Relaxed structures: P4/nmm TaMoN(001) on F-43m TbNiSb(110)

6 cells of TaMoN(001) on 2 of TbNiSb(110), with [110] along [1-10]; the film is strained by +2.8% and −3.1% in the plane and +0.4% along its normal. The learned potential PET-MAD placed the film on the substrate, for up to three pairs of terminations. DFT then relaxed up to 6 Å on each side of the interface, with the rest of the substrate held and the rest of the film rigid, and the same atoms of each slab alone.

The interface (24 Mo, 24 N, 20 Ni, 20 Sb, 24 Ta and 20 Tb atoms), relaxed in r2SCAN+rVV10:
132
Lattice="4.466 0 0 0 12.6318 0 0 0 50.4" pbc="T T F"
Sb 2.233 0.065 6.982
Tb 2.23 3.202 7.043
Sb 2.233 6.381 6.982
Tb 2.23 9.518 7.043
Ni 4.463 1.513 7.234
Ni 4.463 7.829 7.234
Sb 4.464 3.17 9.267
Ni 2.233 4.714 9.284
Tb 0.001 6.309 9.29
Sb 4.464 9.486 9.267
Ni 2.233 11.03 9.284
Tb 0.001 12.625 9.29
Sb 2.233 0 11.516
Ni 0 1.579 11.516
Tb 2.233 3.158 11.516
Sb 2.233 6.316 11.516
Ni 0 7.895 11.516
Tb 2.233 9.474 11.516
Tb 0 0 13.749
Sb 0 3.158 13.749
Ni 2.233 4.737 13.749
Tb 0 6.316 13.749
Sb 0 9.474 13.749
Ni 2.233 11.053 13.749
Sb 2.233 0 15.982
Ni 0 1.579 15.982
Tb 2.233 3.158 15.982
Sb 2.233 6.316 15.982
Ni 0 7.895 15.982
Tb 2.233 9.474 15.982
Tb 0 0 18.215
Sb 0 3.158 18.215
Ni 2.233 4.737 18.215
Tb 0 6.316 18.215
Sb 0 9.474 18.215
Ni 2.233 11.053 18.215
Sb 2.233 0 20.448
Ni 0 1.579 20.448
Tb 2.233 3.158 20.448
Sb 2.233 6.316 20.448
Ni 0 7.895 20.448
Tb 2.233 9.474 20.448
Tb 4.465 0.022 22.68
Sb 0.001 3.184 22.672
Ni 2.234 4.766 22.654
Tb 0.002 6.327 22.676
Sb 0 9.488 22.696
Ni 2.232 11.071 22.661
Sb 2.231 0.146 24.878
Ni 0.001 1.648 24.909
Tb 2.234 3.237 24.904
Sb 2.238 6.396 24.943
Ni 0.002 7.859 24.887
Tb 2.232 9.627 24.961
Ni 2.238 4.711 27.037
Sb 4.463 9.563 26.991
Sb 0 3.19 27.128
Tb 0.014 6.455 27.169
Tb 4.452 12.568 27.197
Ni 2.229 10.472 27.872
N 4.434 12.539 29.633
N 2.2 2.003 29.715
N 2.187 6.22 29.705
N 4.426 4.149 29.839
N 4.426 8.242 29.768
N 2.196 10.399 29.775
Ta 2.193 4.096 29.942
Ta 4.431 10.376 29.931
Ta 4.432 2.055 29.958
Ta 2.201 12.528 29.968
Ta 2.193 8.314 30.064
Ta 4.422 6.184 30.247
Mo 4.43 12.532 31.843
Mo 2.197 2.01 31.894
Mo 4.428 8.35 31.94
Mo 2.197 10.438 31.922
Mo 4.428 4.078 31.965
Mo 2.193 6.208 31.953
Mo 4.429 1.989 33.416
Mo 2.196 4.104 33.433
Mo 4.428 6.222 33.427
Mo 2.196 8.335 33.428
Mo 4.43 10.446 33.416
Mo 2.197 12.542 33.404
Ta 2.196 2.009 35.263
Ta 4.428 4.114 35.263
Ta 2.196 6.219 35.263
Ta 4.428 8.324 35.263
Ta 2.196 10.43 35.263
Ta 4.428 12.535 35.263
N 4.427 2.008 35.605
N 2.194 4.113 35.605
N 4.427 6.218 35.605
N 2.194 8.324 35.605
N 4.427 10.429 35.605
N 2.194 12.534 35.605
N 2.195 2.008 37.525
N 4.428 4.113 37.525
N 2.195 6.218 37.525
N 4.428 8.323 37.525
N 2.195 10.429 37.525
N 4.428 12.534 37.525
Ta 4.428 2.008 37.867
Ta 2.195 4.113 37.867
Ta 4.428 6.218 37.867
Ta 2.195 8.324 37.867
Ta 4.428 10.429 37.867
Ta 2.195 12.534 37.867
Mo 2.188 2.005 39.705
Mo 4.421 4.11 39.705
Mo 2.188 6.215 39.705
Mo 4.421 8.32 39.705
Mo 2.188 10.426 39.705
Mo 4.421 12.531 39.705
Mo 4.425 2.004 41.198
Mo 2.192 4.109 41.198
Mo 4.425 6.215 41.198
Mo 2.192 8.32 41.198
Mo 4.425 10.425 41.198
Mo 2.192 12.531 41.198
Ta 2.193 2.005 43.028
Ta 4.426 4.11 43.028
Ta 2.193 6.215 43.028
Ta 4.426 8.32 43.028
Ta 2.193 10.426 43.028
Ta 4.426 12.531 43.028
N 4.425 2.003 43.398
N 2.192 4.109 43.398
N 4.425 6.214 43.398
N 2.192 8.319 43.398
N 4.425 10.425 43.398
N 2.192 12.53 43.398

The strained slab of P4/nmm TaMoN(001) alone (24 Mo, 24 N and 24 Ta atoms), relaxed in r2SCAN+rVV10:
72
Lattice="4.466 0 0 0 12.6318 0 0 0 26.88" pbc="T T F"
N 4.433 0.011 6.595
N 2.2 2.117 6.595
N 4.433 4.222 6.595
N 2.2 6.327 6.595
N 4.433 8.433 6.595
N 2.2 10.538 6.595
Ta 2.201 0.011 6.986
Ta 4.434 2.117 6.986
Ta 2.201 4.222 6.986
Ta 4.434 6.327 6.986
Ta 2.201 8.432 6.986
Ta 4.434 10.538 6.986
Mo 4.433 0.011 8.8
Mo 2.2 2.117 8.8
Mo 4.433 4.222 8.8
Mo 2.2 6.327 8.8
Mo 4.433 8.432 8.8
Mo 2.2 10.538 8.8
Mo 2.2 0.011 10.3
Mo 4.433 2.117 10.3
Mo 2.2 4.222 10.3
Mo 4.433 6.327 10.3
Mo 2.2 8.432 10.3
Mo 4.433 10.538 10.3
Ta 4.433 0.011 12.139
Ta 2.2 2.117 12.139
Ta 4.433 4.222 12.139
Ta 2.2 6.327 12.139
Ta 4.433 8.433 12.139
Ta 2.2 10.538 12.139
N 2.199 0.011 12.481
N 4.432 2.116 12.481
N 2.199 4.221 12.481
N 4.432 6.327 12.481
N 2.199 8.432 12.481
N 4.432 10.537 12.481
N 4.433 0.011 14.401
N 2.2 2.116 14.401
N 4.433 4.221 14.401
N 2.2 6.327 14.401
N 4.433 8.432 14.401
N 2.2 10.537 14.401
Ta 2.2 0.011 14.743
Ta 4.433 2.116 14.743
Ta 2.2 4.221 14.743
Ta 4.433 6.327 14.743
Ta 2.2 8.432 14.743
Ta 4.433 10.537 14.743
Mo 4.426 0.008 16.58
Mo 2.193 2.113 16.58
Mo 4.426 4.218 16.58
Mo 2.193 6.324 16.58
Mo 4.426 8.429 16.58
Mo 2.193 10.534 16.58
Mo 2.197 0.007 18.073
Mo 4.43 2.112 18.073
Mo 2.197 4.218 18.073
Mo 4.43 6.323 18.073
Mo 2.197 8.428 18.073
Mo 4.43 10.534 18.073
Ta 4.431 0.008 19.904
Ta 2.198 2.113 19.904
Ta 4.431 4.218 19.904
Ta 2.198 6.323 19.904
Ta 4.431 8.429 19.904
Ta 2.198 10.534 19.904
N 2.197 0.006 20.273
N 4.43 2.111 20.273
N 2.197 4.217 20.273
N 4.43 6.322 20.273
N 2.197 8.427 20.273
N 4.43 10.533 20.273
